Monoclinic Ti2TaMoCu2 from first principles

Ti2TaMoCu2 was derived from TiMoCu (P4/nmm; itself a constructed crystal) by making a 2 + 2 superlattice of Mo and Ta (100) planes (on the ordered crystal's own axes).

We optimised the atoms and lattice with plane-wave r2SCAN in our DFT code, keeping the symmetry. For comparison we relaxed it with the hybrid HSE06 (our DFT code), PBEsol (our DFT code) and the machine-learned potential SevenNet-l3i5.

Computing times, on virtual CPUs of a shared AMD EPYC server
Method | k-points | One run
r2SCAN (our DFT code) | 9×5×3 | 63 s on 1 CPU
r2SCAN (GPAW) | 9×5×3 | not given
PBEsol (our DFT code) | 9×5×3 | 44 s on 1 CPU
MS0 (VASP) | 9×5×3 | not given
r2SCAN+SOC (our DFT code) | 9×5×3 | 4.3 min on 2 CPUs
HSE06 (our DFT code) | 9×5×3 | 73 s on 6 CPUs
SevenNet-l3i5 | n/a | under 1 s on 1 CPU
One run is the wall time to compute the 12-atom cell from scratch, at fixed geometry with those k-points, plus any analysis of its bands, orbitals and charges, which differs between methods.

HSE06 tends to make a metal's bands too wide and its moments too large, so a GGA is often nearer to measurement. The density of states is a broadened average over interpolated bands, and can be 20% or more from the value at the Fermi level itself.

Property | Method and value
Formation energy (eV/atom) | r2SCAN gives −0.132, HSE06 gives −0.112, PBEsol gives −0.135, SevenNet-l3i5 gives −0.158
Volume per atom (Å³) | r2SCAN gives 14.98, HSE06 gives 15.08, PBEsol gives 14.66, SevenNet-l3i5 gives 15.33
Bulk modulus (GPa) | SevenNet-l3i5 gives 151
Density of states within 0.4 eV of E_F (states/eV per atom) | r2SCAN gives 0.70, HSE06 gives 0.56, PBEsol gives 0.73

It has no band gap in r2SCAN. It has none in HSE06 either.

At 0 K, SevenNet-l3i5 finds no imaginary vibration in a supercell of 24 atoms.

{"space_group": "P21/m (No. 11)", "abc_angstrom": [6.389, 3.168, 8.881], "angles": [90, 91.32, 90], "sites": [["Ti", "2e", 0.3772, 0.25, 0.2288], ["Ti", "2e", 0.8887, 0.25, 0.2294], ["Cu", "2e", 0.6253, 0.75, 0.0735], ["Cu", "2e", 0.1291, 0.75, 0.0684], ["Ta", "2e", 0.3642, 0.25, 0.5843], ["Mo", "2e", 0.1247, 0.75, 0.4085]]}